Relaxed surfaces of Sr2BeSi2O7 (P-421m)

Miller indices refer to the conventional cell with roughly a = 7.6 Å, c = 5.1 Å. A slab's termination, or an adsorbate's site, needn't be the most stable one. Unless it was free, the lattice is the bulk crystal's, which may come from another functional.

A (201) slab (12 Be, 84 O, 24 Si and 24 Sr atoms), relaxed in r2SCAN with the first 50 atoms held:
144
Lattice="7.5776 0 0 0 12.9127 0 0 0 34.1149" pbc="T T F"
O 3.162 10.517 13.968
O 6.951 12.657 14.011
O 2.73 0.311 14.144
O 6.294 3.675 14.501
Si 4.891 4.516 14.522
Si 6.475 11.272 14.739
Sr 5.035 1.128 14.968
O 0.627 5.484 15
Sr 6.331 7.67 15.03
O 3.789 3.379 15.06
O 1.284 2.94 15.515
Be 0 4.019 15.524
O 4.848 5.786 15.497
Be 3.789 10.475 15.524
O 5.073 11.555 15.532
O 1.059 8.708 15.55
Sr 2.542 6.824 16.017
O 4.415 9.011 16.047
O 0 11.115 15.987
Sr 1.247 0.453 16.079
Si 2.686 3.223 16.308
Si 1.102 9.978 16.525
O 2.505 10.819 16.546
O 6.519 1.271 16.903
O 3.162 1.838 17.036
O 6.951 3.977 17.079
O 2.73 4.544 17.211
O 6.294 7.908 17.568
Si 4.891 8.749 17.59
Si 6.475 2.592 17.807
Sr 5.035 5.361 18.036
O 3.789 7.612 18.128
O 0.627 9.717 18.067
Sr 6.331 11.903 18.098
O 1.059 0.028 18.618
Be 3.789 1.796 18.591
O 5.073 2.875 18.6
O 1.284 7.173 18.583
Be 0 8.252 18.591
O 4.848 10.019 18.565
O 4.415 0.331 19.115
O 0 2.436 19.055
Sr 1.247 4.686 19.147
Sr 2.542 11.057 19.085
Si 2.686 7.455 19.376
Si 1.102 1.298 19.592
O 2.505 2.14 19.614
O 6.519 5.504 19.971
O 3.162 6.071 20.104
O 6.951 8.21 20.147
O 6.492 1.351 7.778
O 7.064 4.127 8.055
O 6.731 7.999 8.302
Si 6.517 2.69 8.583
Sr 5.317 5.551 8.591
Be 0.63 8.577 8.662
O 0.818 10.058 8.746
Sr 6.799 12.049 8.787
O 1.653 7.423 9.156
O 4.336 7.749 9.227
O 5.03 3.089 9.323
Si 5.714 8.687 9.328
O 5.208 10.197 9.426
O 1.283 0.15 9.561
Sr 2.692 11.13 9.61
Be 3.978 2.025 9.775
O 4.468 0.553 9.945
O 7.553 2.53 9.939
Sr 1.168 4.909 9.853
Si 2.932 7.624 10.141
O 2.538 2.425 10.336
Si 1.168 1.472 10.413
O 6.432 5.667 10.759
O 6.446 8.345 10.846
O 3.138 6.194 10.915
O 2.838 8.937 11.073
Si 4.936 0.229 11.462
O 6.341 12.334 11.464
Si 6.295 6.942 11.711
O 0.737 1.239 11.986
Sr 6.346 3.379 11.964
O 3.775 12.047 11.978
Sr 4.93 9.871 12.096
O 4.844 1.526 12.418
O 1.008 4.496 12.449
Be 3.715 6.168 12.477
O 1.264 11.579 12.506
Be 0.04 12.688 12.46
O 4.985 7.219 12.619
O 7.544 6.924 12.826
Sr 2.547 2.623 12.962
O 4.375 4.722 12.985
Sr 1.288 9.136 12.982
Si 2.675 11.911 13.23
Si 1.052 5.757 13.433
O 2.452 6.586 13.473
O 6.536 9.932 13.86
O 2.748 8.795 20.255
O 6.24 12.142 20.642
Si 4.84 0.058 20.682
Si 6.464 6.817 20.884
O 0.586 1.093 21.13
Sr 5.077 9.592 21.133
Sr 6.336 3.192 21.153
O 3.755 11.803 21.289
O 1.197 11.508 21.495
O 5.053 7.148 21.609
Be 7.503 12.559 21.638
O 4.796 1.319 21.666
O 1.055 4.289 21.697
Be 3.829 6.04 21.655
Sr 1.141 8.857 22.019
O 4.526 4.575 22.129
O 7.564 6.681 22.137
Sr 2.557 2.435 22.151
Si 2.506 11.786 22.404
Si 1.147 5.586 22.653
O 2.552 6.393 22.651
O 6.627 9.791 23.042
O 6.927 12.534 23.2
O 2.657 10.382 23.269
O 2.644 0.147 23.356
Si 4.957 4.343 23.702
O 6.327 3.39 23.779
Si 6.721 11.104 23.974
O 3.764 3.285 24.176
O 0.679 5.262 24.17
Sr 4.957 0.906 24.262
Be 0.189 3.79 24.34
Sr 6.48 7.597 24.505
O 5.071 5.665 24.554
O 1.419 8.531 24.689
O 1.241 2.726 24.792
Si 1.926 10.04 24.786
O 0.547 10.979 24.888
O 5.441 11.304 24.959
Sr 3.01 6.678 25.328
O 4.607 8.67 25.369
Sr 1.528 0.264 25.524
Si 2.729 3.125 25.532
Be 4.419 10.15 25.452
O 2.942 10.728 25.813
O 3.275 1.688 26.06
O 2.703 4.464 26.337
